Relaxed surfaces of Co3Pd2 (I4/mmm)

Miller indices refer to the conventional cell with roughly a = 2.8 Å, c = 16.3 Å. A slab's termination, or an adsorbate's site, needn't be the most stable one. Unless it was free, the lattice is the bulk crystal's, which may come from another functional.

A (001) slab (Co3Pd2, net moment 6.6 μB), relaxed in r2SCAN:
5
Lattice="2.8007 0 0 0 2.8007 0 0 0 20.3674" pbc="T T F"
Pd 0 0 7.18
Co 1.4 1.4 8.841
Co 0 0 10.184
Co 1.4 1.4 11.526
Pd 0 0 13.187

A (001) slab with H added as an adsorbate (Co15HPd10, net moment 32.3 μB), relaxed in r2SCAN with the first 15 atoms held:
26
Lattice="2.8007 5.6014 0 -5.6014 2.8007 0 0 0 20.3674" pbc="T T F"
Pd 0 0 5.93
Pd -2.801 2.801 5.93
Pd 0 2.801 5.93
Pd -2.801 5.601 5.93
Pd 0 5.601 5.93
Co -1.4 1.4 7.591
Co -4.201 4.201 7.591
Co -1.4 4.201 7.591
Co 1.4 4.201 7.591
Co -1.4 7.002 7.591
Co 0 0 8.934
Co -2.801 2.801 8.934
Co 0 2.801 8.934
Co -2.801 5.601 8.934
Co 0 5.601 8.934
Co -1.407 1.409 10.292
Co -4.195 4.193 10.292
Co -1.382 4.229 10.293
Co 1.4 4.201 10.291
Co -1.418 6.974 10.293
Pd -2.801 2.801 11.942
Pd -0.001 0.006 11.994
Pd 0.001 2.795 11.994
Pd -2.8 5.607 11.953
Pd -0.001 5.596 11.953
H 0 1.4 13.009

A (001) slab with H added as an adsorbate (Co15HPd10, net moment 32.3 μB), relaxed in r2SCAN with the first 15 atoms held:
26
Lattice="2.8007 5.6014 0 -5.6014 2.8007 0 0 0 20.3674" pbc="T T F"
Pd 0 0 5.93
Pd -2.801 2.801 5.93
Pd 0 2.801 5.93
Pd -2.801 5.601 5.93
Pd 0 5.601 5.93
Co -1.4 1.4 7.591
Co -4.201 4.201 7.591
Co -1.4 4.201 7.591
Co 1.4 4.201 7.591
Co -1.4 7.002 7.591
Co 0 0 8.934
Co -2.801 2.801 8.934
Co 0 2.801 8.934
Co -2.801 5.601 8.934
Co 0 5.601 8.934
Co -1.379 1.412 10.277
Co -1.481 4.281 10.348
Co -1.491 6.937 10.339
Co 1.483 4.104 10.353
Co -4.129 4.305 10.377
Pd 0.036 5.593 11.95
Pd 0.008 0.036 11.976
Pd -2.819 2.764 11.963
Pd -0.039 2.823 11.996
Pd -2.794 5.6 12.134
H -1.397 1.399 12.321

A (001) slab with S added as an adsorbate (Co15Pd10S, net moment 32.7 μB), relaxed in r2SCAN with the first 15 atoms held:
26
Lattice="2.8007 5.6014 0 -5.6014 2.8007 0 0 0 20.3674" pbc="T T F"
Pd 0 0 5.93
Pd -2.801 2.801 5.93
Pd 0 2.801 5.93
Pd -2.801 5.601 5.93
Pd 0 5.601 5.93
Co -1.4 1.4 7.591
Co -4.201 4.201 7.591
Co -1.4 4.201 7.591
Co 1.4 4.201 7.591
Co -1.4 7.002 7.591
Co 0 0 8.934
Co -2.801 2.801 8.934
Co 0 2.801 8.934
Co -2.801 5.601 8.934
Co 0 5.601 8.934
Co -1.426 1.402 10.312
Co -4.203 4.175 10.312
Co -1.399 4.227 10.312
Co 1.426 4.199 10.312
Co -1.4 7.002 10.309
Pd 0 2.801 11.918
Pd -2.798 2.811 12.03
Pd -2.803 5.591 12.03
Pd 0.011 5.599 12.03
Pd 2.79 5.604 12.03
S -1.4 7.002 13.321
